Relaxed structures: GaAs0.0625Sb0.9375/In0.0625Al0.9375As on In0.47Al0.53As(110)

Each layer is strained to the substrate's lattice, and an alloy is one quasirandom cell.

Bulk In0.0625Al0.9375As, strained in its (110) plane (In0.0625Al0.9375As), relaxed in r2SCAN+rVV10:
{"group": "Pmm2", "cell": {"a": 7.922, "b": 8.292, "c": 11.726}, "sites": [["Al", "1a", 0, 0, 0.4988], ["Al", "1b", 0, 0.5, 0.4986], ["Al", "1b", 0, 0.5, 0.9985], ["Al", "1c", 0.5, 0, 0.499], ["Al", "1c", 0.5, 0, 0.9997], ["Al", "1d", 0.5, 0.5, 0.4981], ["Al", "1d", 0.5, 0.5, 0.9988], ["Al", "4i", 0.2515, 0.2516, 0.2506], ["Al", "4i", 0.2524, 0.2519, 0.7467], ["As", "2e", 0.2501, 0, 0.6264], ["As", "2e", 0.2611, 0, 0.1336], ["As", "2f", 0.2499, 0.5, 0.1265], ["As", "2f", 0.2517, 0.5, 0.6244], ["As", "2g", 0, 0.2502, 0.3766], ["As", "2g", 0, 0.2624, 0.8689], ["As", "2h", 0.5, 0.2496, 0.8767], ["As", "2h", 0.5, 0.2512, 0.3781], ["In", "1a", 0, 0, 0.9969]]}

A superlattice of the two layers (30 Al, 34 As, 32 Ga, 2 In and 30 Sb atoms), relaxed in r2SCAN:
128
Lattice="8.2915 0 0 0 11.726 0 0 0 33.4553" pbc="T T T"
Ga 4.146 0.102 1.02
Ga 0 5.959 1.012
Sb 2.054 4.37 1.088
Sb 6.237 4.37 1.088
Ga 4.146 5.925 1.057
Sb 2.053 10.296 1.093
Sb 6.239 10.296 1.093
Ga 0 0.178 1.171
Sb 0 7.351 3.247
As 0 1.501 3.279
Sb 4.146 1.49 3.253
Ga 1.979 2.946 3.299
Ga 6.312 2.946 3.299
Sb 4.146 7.342 3.265
Ga 2.077 8.889 3.293
Ga 6.214 8.889 3.293
Ga 0 0.155 5.371
Ga 4.146 0.089 5.468
Sb 2.054 4.396 5.486
Sb 6.237 4.396 5.486
Ga 4.146 5.919 5.462
Ga 0 5.955 5.467
Sb 2.056 10.309 5.481
Sb 6.235 10.309 5.481
Sb 0 1.471 7.673
Sb 4.146 1.493 7.683
Ga 2.061 3.013 7.703
Ga 6.23 3.013 7.703
Sb 0 7.354 7.682
Sb 4.146 7.357 7.677
Ga 2.059 8.906 7.703
Ga 6.233 8.906 7.703
Ga 4.146 0.086 9.893
Sb 2.055 4.395 9.923
Sb 6.237 4.395 9.923
Ga 4.146 5.92 9.89
Ga 0 5.952 9.893
Sb 2.056 10.308 9.925
Sb 6.236 10.308 9.925
Ga 0 0.153 9.967
As 0 1.494 12.048
Sb 4.146 1.49 12.099
Ga 1.977 2.931 12.113
Ga 6.315 2.931 12.113
Sb 0 7.355 12.103
Sb 4.146 7.358 12.071
Ga 2.074 8.888 12.125
Ga 6.218 8.888 12.125
Ga 0 0.17 14.13
Ga 4.146 5.905 14.231
Ga 4.146 0.098 14.31
Sb 2.057 4.387 14.309
Sb 6.234 4.387 14.309
Ga 0 5.953 14.31
Sb 2.053 10.311 14.325
Sb 6.238 10.311 14.325
Sb 0 1.537 16.375
Sb 4.146 1.465 16.548
Sb 0 7.321 16.541
Sb 4.146 7.28 16.463
Ga 2.086 8.869 16.543
Ga 6.206 8.869 16.543
Ga 2.087 3.055 16.579
Ga 6.204 3.055 16.579
As 2.174 10.15 18.634
As 6.118 10.15 18.634
In 0 11.616 18.611
As 2.075 4.387 18.652
As 6.217 4.387 18.652
Al 0 5.763 18.693
Al 4.146 5.772 18.666
Al 4.146 11.62 18.689
As 4.146 1.439 20.621
Al 2.085 2.874 20.609
Al 6.207 2.874 20.609
As 0 7.302 20.624
As 4.146 7.278 20.626
Al 2.087 8.693 20.611
Al 6.205 8.693 20.611
As 0 1.514 20.673
As 2.081 4.383 22.572
As 6.21 4.383 22.572
Al 0 5.8 22.59
Al 4.146 5.789 22.586
As 2.071 10.231 22.566
As 6.221 10.231 22.566
Al 0 11.673 22.575
Al 4.146 11.66 22.587
As 0 1.512 24.48
Al 2.085 2.888 24.539
Al 6.207 2.888 24.539
Al 2.087 8.709 24.53
Al 6.204 8.709 24.53
As 4.146 1.435 24.561
As 0 7.299 24.56
As 4.146 7.274 24.551
As 2.072 4.366 26.528
As 6.219 4.366 26.528
Al 0 5.799 26.534
Al 4.146 5.793 26.543
As 2.175 10.143 26.528
As 6.117 10.143 26.528
Al 4.146 11.662 26.536
In 0 11.649 26.57
As 4.146 1.439 28.511
Al 2.087 2.894 28.523
Al 6.204 2.894 28.523
As 0 7.294 28.51
As 4.146 7.262 28.543
Al 2.09 8.698 28.517
Al 6.202 8.698 28.517
As 0 1.522 28.661
As 2.08 4.39 30.485
As 6.212 4.39 30.485
Al 0 5.791 30.483
Al 4.146 5.796 30.53
As 2.074 10.232 30.461
As 6.218 10.232 30.461
Al 0 11.648 30.549
Al 4.146 11.648 30.477
As 4.146 1.453 32.414
Al 2.067 2.825 32.392
Al 6.224 2.825 32.392
As 0 7.324 32.419
Al 2.065 8.712 32.408
Al 6.226 8.712 32.408
As 0 1.444 32.501
As 4.146 7.328 32.473
